Relaxed structures from a DFT study of these cases:
- the reaction Ga* + CH3COOH(g) → Ga(CH3COO)* + H* (on O) at a top Ga atom (originally bonded to 3 O) on bare β-Ga2O3(010)
- a top Ga atom (originally bonded to 3 O) carrying 1 CH3COO (the surface has 1 H on its O atoms) on bare β-Ga2O3(010)

They can include metastable forms and reference structures, such as a clean host or a free molecule. Learned potentials proposed many of the starting structures, and made any amorphous part.

A slab (C2Ga48H4O74), relaxed in r2SCAN+rVV10 with the first 40 atoms held:
128
Lattice="11.595 0 0 -2.9132 11.8541 0 0 0 27.5" pbc="T T F"
O 1.456 0.069 6.014
O 7.253 0.069 6.014
O 1.499 3.641 6.036
O 7.296 3.641 6.036
O 4.134 3.983 6
O 9.931 3.983 6
O -1.263 7.878 6
O 4.535 7.878 6
O 1.372 8.219 6.035
O 7.17 8.219 6.035
O 1.416 11.791 6.014
O 7.213 11.791 6.014
Ga 1.415 1.8 6.404
Ga 7.213 1.8 6.404
Ga -0.049 4.481 6.366
Ga 5.748 4.481 6.366
Ga 2.92 7.38 6.366
Ga 8.718 7.38 6.366
Ga 1.456 10.06 6.404
Ga 7.253 10.06 6.404
Ga 4.34 0.983 7.488
Ga 10.137 0.983 7.488
Ga 3.006 4.064 7.471
Ga 8.803 4.064 7.471
Ga -0.135 7.796 7.471
Ga 5.663 7.796 7.471
Ga -1.469 10.877 7.488
Ga 4.329 10.877 7.488
O 0.099 5.854 7.574
O 5.896 5.854 7.574
O 2.772 6.006 7.574
O 8.57 6.006 7.574
O 0.068 2.008 7.723
O 5.866 2.008 7.723
O 2.818 2.07 7.684
O 8.616 2.07 7.684
O 0.053 9.79 7.684
O 5.85 9.79 7.684
O 2.803 9.852 7.722
O 8.6 9.852 7.722
O 4.479 7.776 9.049
O 1.491 0.001 9.093
O 4.292 0.007 9.092
O 10.091 0.029 9.121
O 1.554 3.877 9.127
O 7.362 3.874 9.116
O 4.183 4.07 9.056
O 9.986 4.086 9.051
O -1.31 7.79 9.057
O 1.318 7.984 9.126
O 7.102 7.985 9.113
O 4.374 11.832 9.121
Ga 7.131 1.883 9.25
Ga 0.011 4.928 9.195
Ga 5.805 4.905 9.18
Ga 2.862 6.932 9.193
Ga 8.66 6.961 9.171
Ga 1.55 9.96 9.25
Ga 1.32 1.903 9.253
Ga 7.332 9.976 9.25
Ga 2.995 4.007 10.541
Ga 8.789 4.033 10.516
Ga 5.669 7.824 10.522
Ga -0.114 7.856 10.538
Ga 4.32 1.015 10.603
Ga -1.455 10.846 10.604
Ga 10.108 1.013 10.676
O 0.131 1.876 10.74
O 5.933 1.884 10.734
O 2.775 2.064 10.659
O 8.569 2.077 10.674
O 2.813 5.909 10.698
O 5.845 5.911 10.692
O 8.621 5.95 10.685
O 0.052 5.952 10.7
O 0.095 9.801 10.659
O 5.896 9.785 10.667
O 2.735 9.985 10.737
O 8.531 9.971 10.734
Ga 4.355 10.842 10.673
O 10.037 4.068 12.036
O 4.421 7.815 12.031
O 1.486 3.868 12.129
O 4.241 3.947 12.091
O 7.301 3.887 12.114
O -1.366 7.927 12.085
O 1.375 7.99 12.127
O 7.158 7.977 12.097
O 4.234 0.067 12.227
Ga 8.695 6.964 12.226
O -1.374 11.794 12.23
O 10.035 0.028 12.255
Ga 7.105 1.871 12.335
Ga 5.768 4.944 12.28
Ga 0.009 4.991 12.303
Ga 2.868 6.878 12.298
Ga 7.338 9.977 12.336
O 4.428 11.821 12.255
Ga 1.194 1.874 12.371
Ga 1.669 9.99 12.365
Ga 8.755 4.018 13.334
Ga 4.334 1.456 13.417
Ga 2.883 4.109 13.4
Ga -0.011 7.757 13.405
Ga 5.706 7.79 13.353
Ga -1.475 10.401 13.413
Ga 10.099 1.143 13.744
O 8.609 2.251 13.712
O 5.849 9.578 13.699
Ga 4.366 10.688 13.735
O 0.043 2.004 13.77
O 5.928 2.026 13.773
O 2.781 2.282 13.777
O 2.9 5.848 13.792
O 8.489 5.825 13.768
O -0.104 6.02 13.796
O 5.996 6.039 13.77
O 0.081 9.581 13.78
O 8.531 9.812 13.765
O 2.81 9.859 13.77
H 7.461 5.919 13.948
O 9.787 0.251 15.384
O 4.689 11.569 15.385
C 5.783 11.829 15.963
C 5.807 11.796 17.457
H 9.168 0.86 17.836
H 6.454 10.973 17.766
H 4.809 11.653 17.86

A slab (C2Ga48H4O74), relaxed in r2SCAN+rVV10 with the first 40 atoms held:
128
Lattice="11.595 0 0 -2.9132 11.8541 0 0 0 27.5" pbc="T T F"
O 1.456 0.069 6.014
O 7.253 0.069 6.014
O 1.499 3.641 6.036
O 7.296 3.641 6.036
O 4.134 3.983 6
O 9.931 3.983 6
O -1.263 7.878 6
O 4.535 7.878 6
O 1.372 8.219 6.035
O 7.17 8.219 6.035
O 1.416 11.791 6.014
O 7.213 11.791 6.014
Ga 1.415 1.8 6.404
Ga 7.213 1.8 6.404
Ga -0.049 4.481 6.366
Ga 5.748 4.481 6.366
Ga 2.92 7.38 6.366
Ga 8.718 7.38 6.366
Ga 1.456 10.06 6.404
Ga 7.253 10.06 6.404
Ga 4.34 0.983 7.488
Ga 10.137 0.983 7.488
Ga 3.006 4.064 7.471
Ga 8.803 4.064 7.471
Ga -0.135 7.796 7.471
Ga 5.663 7.796 7.471
Ga -1.469 10.877 7.488
Ga 4.329 10.877 7.488
O 0.099 5.854 7.574
O 5.896 5.854 7.574
O 2.772 6.006 7.574
O 8.57 6.006 7.574
O 0.068 2.008 7.723
O 5.866 2.008 7.723
O 2.818 2.07 7.684
O 8.616 2.07 7.684
O 0.053 9.79 7.684
O 5.85 9.79 7.684
O 2.803 9.852 7.722
O 8.6 9.852 7.722
O -1.317 7.784 9.049
O 1.495 0 9.093
O 4.289 0.008 9.095
O 10.093 0.028 9.119
O 1.555 3.878 9.132
O 7.362 3.873 9.114
O 4.187 4.077 9.051
O 9.984 4.08 9.052
O 4.483 7.78 9.054
O 1.315 7.982 9.129
O 7.104 7.987 9.112
O 4.371 11.834 9.121
Ga 1.32 1.9 9.248
Ga 0.003 4.924 9.19
Ga 5.815 4.91 9.185
Ga 2.866 6.942 9.181
Ga 8.653 6.949 9.184
Ga 1.548 9.961 9.249
Ga 7.127 1.887 9.254
Ga 7.337 9.976 9.252
Ga 3.005 4.007 10.523
Ga 8.789 4.033 10.533
Ga 5.688 7.829 10.529
Ga -0.14 7.851 10.528
Ga 4.326 1.02 10.605
Ga -1.457 10.838 10.601
Ga 10.098 1.012 10.675
O 0.128 1.87 10.728
O 5.93 1.894 10.742
O 2.78 2.071 10.664
O 8.559 2.072 10.669
O 0.064 5.946 10.701
O 2.807 5.915 10.694
O 5.837 5.92 10.692
O 8.627 5.942 10.691
O 0.089 9.79 10.656
O 5.905 9.792 10.668
O 2.739 9.987 10.732
O 8.532 9.967 10.739
Ga 4.362 10.847 10.676
O 10.056 3.994 12.028
O 4.418 7.878 12.025
O 7.307 3.903 12.109
O 4.235 4.013 12.084
O -1.368 7.87 12.082
O 1.385 8.013 12.136
O 7.155 7.955 12.107
O 4.231 0.051 12.22
O 1.484 3.847 12.151
Ga 2.895 6.943 12.225
O -1.363 11.798 12.219
O 10.04 0.035 12.258
Ga 7.131 1.895 12.344
Ga -0.024 4.955 12.275
Ga 5.807 4.984 12.311
Ga 8.668 6.884 12.308
Ga 7.335 9.969 12.341
O 4.424 11.827 12.258
Ga 1.168 1.852 12.352
Ga 1.685 9.995 12.359
Ga 4.367 1.389 13.448
Ga 2.919 4.017 13.361
Ga 8.745 4.094 13.374
Ga -0.047 7.792 13.377
Ga 5.726 7.771 13.377
Ga -1.488 10.436 13.429
Ga 10.086 1.174 13.736
O 8.613 2.29 13.693
O 5.853 9.573 13.695
Ga 4.377 10.685 13.733
O 0.068 1.972 13.787
O 5.934 2.034 13.773
O 2.819 2.238 13.809
O 2.681 5.822 13.778
O 8.742 5.835 13.786
O 0.217 6.037 13.777
O 5.67 6.031 13.787
O 0.062 9.595 13.787
O 8.529 9.823 13.769
O 2.804 9.879 13.782
H 1.644 5.92 13.954
O 9.774 0.28 15.379
O 4.684 11.57 15.385
C 5.774 11.85 15.96
C 5.797 11.833 17.455
H 9.14 0.91 17.824
H 6.461 11.026 17.772
H 4.803 11.675 17.859

A slab (C2Ga48H4O74), relaxed in r2SCAN+rVV10 with the first 40 atoms held:
128
Lattice="11.595 0 0 -2.9132 11.8541 0 0 0 27.5" pbc="T T F"
O 1.456 0.069 6.014
O 7.253 0.069 6.014
O 1.499 3.641 6.036
O 7.296 3.641 6.036
O 4.134 3.983 6
O 9.931 3.983 6
O -1.263 7.878 6
O 4.535 7.878 6
O 1.372 8.219 6.035
O 7.17 8.219 6.035
O 1.416 11.791 6.014
O 7.213 11.791 6.014
Ga 1.415 1.8 6.404
Ga 7.213 1.8 6.404
Ga -0.049 4.481 6.366
Ga 5.748 4.481 6.366
Ga 2.92 7.38 6.366
Ga 8.718 7.38 6.366
Ga 1.456 10.06 6.404
Ga 7.253 10.06 6.404
Ga 4.34 0.983 7.488
Ga 10.137 0.983 7.488
Ga 3.006 4.064 7.471
Ga 8.803 4.064 7.471
Ga -0.135 7.796 7.471
Ga 5.663 7.796 7.471
Ga -1.469 10.877 7.488
Ga 4.329 10.877 7.488
O 0.099 5.854 7.574
O 5.896 5.854 7.574
O 2.772 6.006 7.574
O 8.57 6.006 7.574
O 0.068 2.008 7.723
O 5.866 2.008 7.723
O 2.818 2.07 7.684
O 8.616 2.07 7.684
O 0.053 9.79 7.684
O 5.85 9.79 7.684
O 2.803 9.852 7.722
O 8.6 9.852 7.722
O -1.322 7.805 9.05
O 4.472 7.787 9.049
O 1.501 -0.001 9.09
O 10.09 0.026 9.119
O 1.55 3.874 9.132
O 7.362 3.877 9.114
O 4.182 4.072 9.055
O 9.983 4.078 9.05
O 1.311 7.988 9.138
O 7.098 7.988 9.114
O 4.366 11.833 9.114
O 1.378 11.85 9.083
Ga 7.136 1.892 9.246
Ga 0.004 4.923 9.196
Ga 5.807 4.911 9.19
Ga 2.862 6.93 9.194
Ga 8.65 6.954 9.185
Ga 1.555 9.953 9.222
Ga 7.332 9.973 9.248
Ga 1.317 1.904 9.255
Ga 3.001 3.999 10.546
Ga 8.792 4.038 10.534
Ga -0.152 7.842 10.533
Ga 5.663 7.829 10.533
Ga 4.328 1.023 10.58
O 2.78 2.056 10.647
Ga -1.47 10.872 10.613
Ga 10.101 1.003 10.681
O 5.937 1.881 10.73
O 8.558 2.058 10.669
O 2.817 5.906 10.698
O 5.82 5.919 10.7
O 0.05 5.953 10.7
O 8.633 5.954 10.695
O 0.099 9.817 10.684
O 5.899 9.794 10.662
O 2.726 10.001 10.734
O 8.53 9.986 10.738
Ga 4.36 10.837 10.654
O 0.142 1.83 10.752
O 10.054 3.978 12.015
O 4.395 7.905 12.029
O 1.476 3.854 12.118
O 4.243 3.91 12.099
O 7.301 3.893 12.089
O -1.379 7.947 12.081
O 1.393 8.025 12.134
O 7.161 7.98 12.101
O 4.238 0.088 12.219
Ga 1.513 10.01 12.214
O -1.353 11.787 12.246
O 4.395 11.812 12.245
O 10.005 0.019 12.27
Ga 7.134 1.913 12.325
Ga -0.025 4.965 12.297
Ga 5.776 4.953 12.311
Ga 2.888 6.888 12.284
Ga 8.681 6.901 12.312
Ga 7.356 9.956 12.34
Ga 1.195 1.877 12.388
Ga 4.338 1.551 13.349
Ga 2.867 4.142 13.391
Ga 8.744 4.112 13.356
Ga -0.028 7.727 13.372
Ga 5.721 7.736 13.353
Ga -1.477 10.398 13.43
Ga 10.083 1.192 13.722
O 8.609 2.299 13.687
O 5.838 9.548 13.716
O 2.791 9.955 13.732
Ga 4.484 10.75 13.717
O 0.075 1.941 13.816
O 5.958 1.974 13.775
O 2.775 2.307 13.782
O 8.684 5.843 13.777
O 2.852 5.874 13.781
O 0.011 6.005 13.783
O 5.773 6.011 13.778
O 0.111 9.586 13.778
O 8.527 9.837 13.794
H 2.296 9.955 14.559
O 9.636 0.294 15.36
O 4.56 11.552 15.411
C 8.543 0.125 15.957
C 8.466 0.456 17.409
H 8.155 1.503 17.48
H 9.444 0.36 17.872
H 4.807 11.701 17.912

A slab (C2Ga48H4O74), relaxed in r2SCAN+rVV10 with the first 40 atoms held:
128
Lattice="11.595 0 0 -2.9132 11.8541 0 0 0 27.5" pbc="T T F"
O 1.456 0.069 6.014
O 7.253 0.069 6.014
O 1.499 3.641 6.036
O 7.296 3.641 6.036
O 4.134 3.983 6
O 9.931 3.983 6
O -1.263 7.878 6
O 4.535 7.878 6
O 1.372 8.219 6.035
O 7.17 8.219 6.035
O 1.416 11.791 6.014
O 7.213 11.791 6.014
Ga 1.415 1.8 6.404
Ga 7.213 1.8 6.404
Ga -0.049 4.481 6.366
Ga 5.748 4.481 6.366
Ga 2.92 7.38 6.366
Ga 8.718 7.38 6.366
Ga 1.456 10.06 6.404
Ga 7.253 10.06 6.404
Ga 4.34 0.983 7.488
Ga 10.137 0.983 7.488
Ga 3.006 4.064 7.471
Ga 8.803 4.064 7.471
Ga -0.135 7.796 7.471
Ga 5.663 7.796 7.471
Ga -1.469 10.877 7.488
Ga 4.329 10.877 7.488
O 0.099 5.854 7.574
O 5.896 5.854 7.574
O 2.772 6.006 7.574
O 8.57 6.006 7.574
O 0.068 2.008 7.723
O 5.866 2.008 7.723
O 2.818 2.07 7.684
O 8.616 2.07 7.684
O 0.053 9.79 7.684
O 5.85 9.79 7.684
O 2.803 9.852 7.722
O 8.6 9.852 7.722
O 4.192 4.055 9.05
O 9.993 4.073 9.049
O 1.493 0.01 9.083
O 4.283 0.007 9.09
O 10.1 0.027 9.114
O 1.559 3.872 9.138
O 7.368 3.872 9.114
O -1.311 7.789 9.056
O 4.483 7.783 9.051
O 1.322 7.987 9.132
O 7.104 7.983 9.114
O 4.376 11.834 9.119
Ga 1.316 1.907 9.223
Ga 7.134 1.887 9.248
Ga 0.008 4.931 9.194
Ga 5.815 4.906 9.185
Ga 2.868 6.937 9.196
Ga 8.66 6.95 9.19
Ga 7.33 9.968 9.246
Ga 1.554 9.956 9.255
Ga 3.022 4.018 10.533
Ga 8.802 4.032 10.534
Ga 5.676 7.821 10.536
Ga -0.129 7.861 10.546
Ga 4.341 0.988 10.613
O 0.091 9.805 10.647
Ga -1.458 10.838 10.58
Ga 10.106 1.023 10.654
O 0.145 1.859 10.735
O 5.936 1.874 10.738
O 2.772 2.042 10.684
O 8.566 2.066 10.663
O 2.82 5.907 10.7
O 5.833 5.906 10.695
O 8.646 5.942 10.7
O 0.054 5.954 10.698
O 5.908 9.803 10.669
O 8.529 9.979 10.73
Ga 4.365 10.857 10.681
O 2.729 10.031 10.753
O 10.071 3.955 12.029
O 4.412 7.881 12.016
O 1.478 3.835 12.134
O 4.25 3.912 12.081
O 7.306 3.881 12.1
O -1.372 7.952 12.1
O 1.395 8.006 12.117
O 7.164 7.966 12.088
O 10.071 0.048 12.245
O 4.224 0.074 12.246
Ga 1.358 1.849 12.215
O -1.367 11.771 12.219
Ga 7.112 1.905 12.339
Ga -0.017 4.972 12.283
Ga 5.785 4.958 12.312
Ga 2.895 6.895 12.297
Ga 8.69 6.908 12.312
Ga 7.33 9.948 12.325
O 4.461 11.841 12.271
Ga 1.676 9.984 12.388
Ga -1.468 10.306 13.347
Ga 4.348 1.464 13.428
Ga 2.898 4.133 13.372
Ga 8.746 4.125 13.352
Ga 0.005 7.718 13.392
Ga 5.722 7.748 13.357
Ga 9.981 1.11 13.716
O 0.08 1.904 13.734
O 8.627 2.313 13.716
O 5.857 9.562 13.686
Ga 4.383 10.668 13.722
O 5.94 2.025 13.792
O 2.759 2.273 13.777
O 8.695 5.849 13.778
O 2.861 5.855 13.783
O 0.02 5.986 13.781
O 5.784 6.017 13.777
O 0.097 9.553 13.782
O 2.796 9.919 13.816
O 8.507 9.885 13.774
H 0.575 1.901 14.56
O 9.895 0.311 15.409
O 4.82 11.559 15.369
C 5.908 11.754 15.964
C 5.988 11.502 17.433
H 6.719 10.709 17.6
H 5.022 11.206 17.828
H 9.271 0.539 17.94
